Relaxed structures: AlAs0.75Sb0.25/GaAs0.6875Sb0.3125 on GaAs(001)

Each layer is strained to the substrate's lattice, and an alloy is one quasirandom cell.

A superlattice of the two layers (Al24As36Ga24Sb12), relaxed in r2SCAN:
96
Lattice="7.9917 0 0 0 7.9917 0 0 0 35.5253" pbc="T T T"
Al 7.987 0.025 0.719
Al 0.102 3.969 0.665
Al 3.885 4.008 0.68
Al 4.002 7.984 0.736
As 1.985 0.019 2.15
As 6.01 0.029 2.194
As 1.981 3.971 2.194
Sb 6.002 3.981 2.205
Al 1.994 1.981 3.641
Al 1.916 6.003 3.55
Al 6.11 6.101 3.7
Al 5.992 1.906 3.787
As 0.053 1.979 5.152
As 3.937 1.975 5.153
As 0.074 6.011 5.156
Sb 3.957 6.005 5.156
Al 0.113 0.002 6.605
Al 0.098 3.991 6.584
Al 3.873 0.094 6.699
Al 3.89 3.89 6.676
As 1.967 0.013 8.187
Sb 6.012 0.011 8.177
As 1.97 3.981 8.183
Sb 6.012 3.981 8.182
Al 1.98 1.983 9.632
Al 1.992 6.008 9.616
Al 6.005 1.992 9.846
Al 5.989 5.996 9.826
As 0.063 1.971 11.154
As 3.93 1.974 11.155
As 0.058 6.018 11.157
As 3.927 6.019 11.154
Al 0.106 3.98 12.523
Al 3.877 3.997 12.541
Al 0.033 0.016 12.628
Al 3.961 0.001 12.644
As 1.984 0.018 14.109
As 6.008 0.033 14.05
As 1.978 3.969 14.062
Sb 6 3.981 14.055
Al 1.908 5.967 15.463
Al 5.989 1.908 15.644
Al 1.995 2.017 15.558
Al 6.107 6.104 15.551
As 0.026 2.004 17.03
As 3.964 2.008 17.039
As 0.041 5.985 17.034
Sb 3.977 5.985 17.032
Ga 0.099 0 18.436
Ga 3.882 0.088 18.518
Ga 0 3.989 18.511
Ga 4.003 3.913 18.59
As 1.972 0.014 19.984
Sb 6.005 0.006 19.977
As 1.984 3.979 19.985
As 6.012 3.972 20.004
Ga 1.973 1.987 21.421
Ga 2.005 6.002 21.402
Ga 6.017 2.067 21.522
Ga 5.986 5.908 21.502
As 0.032 1.996 22.905
As 3.964 1.994 22.864
As 0.031 5.996 22.869
As 3.964 5.992 22.904
Ga 3.991 0.023 24.347
Ga 0.091 4.004 24.273
Ga 3.899 3.97 24.29
Ga 0.007 7.986 24.332
As 1.986 0.016 25.788
As 6.011 0.034 25.786
As 1.982 3.97 25.774
Sb 6.004 3.984 25.802
Ga 2 5.972 27.155
Ga 1.932 2.011 27.255
Ga 5.99 6.105 27.268
Ga 6.096 1.912 27.365
As 0.052 2.009 28.841
Sb 0.037 5.994 28.83
Sb 3.958 5.984 28.84
Sb 3.977 2 28.855
Ga 0.109 0.093 30.339
Ga 0.004 3.919 30.413
Ga 3.874 7.984 30.439
Ga 4.004 3.995 30.508
As 1.967 0.016 31.903
Sb 6.01 0.007 31.876
As 1.983 3.982 31.898
As 6.018 3.976 31.91
Ga 2.006 1.989 33.338
Ga 1.97 6.004 33.318
Ga 5.984 2.069 33.427
Ga 6.021 5.91 33.41
As 0.028 1.993 34.783
As 3.966 1.996 34.822
As 0.029 5.995 34.827
As 3.967 5.999 34.781
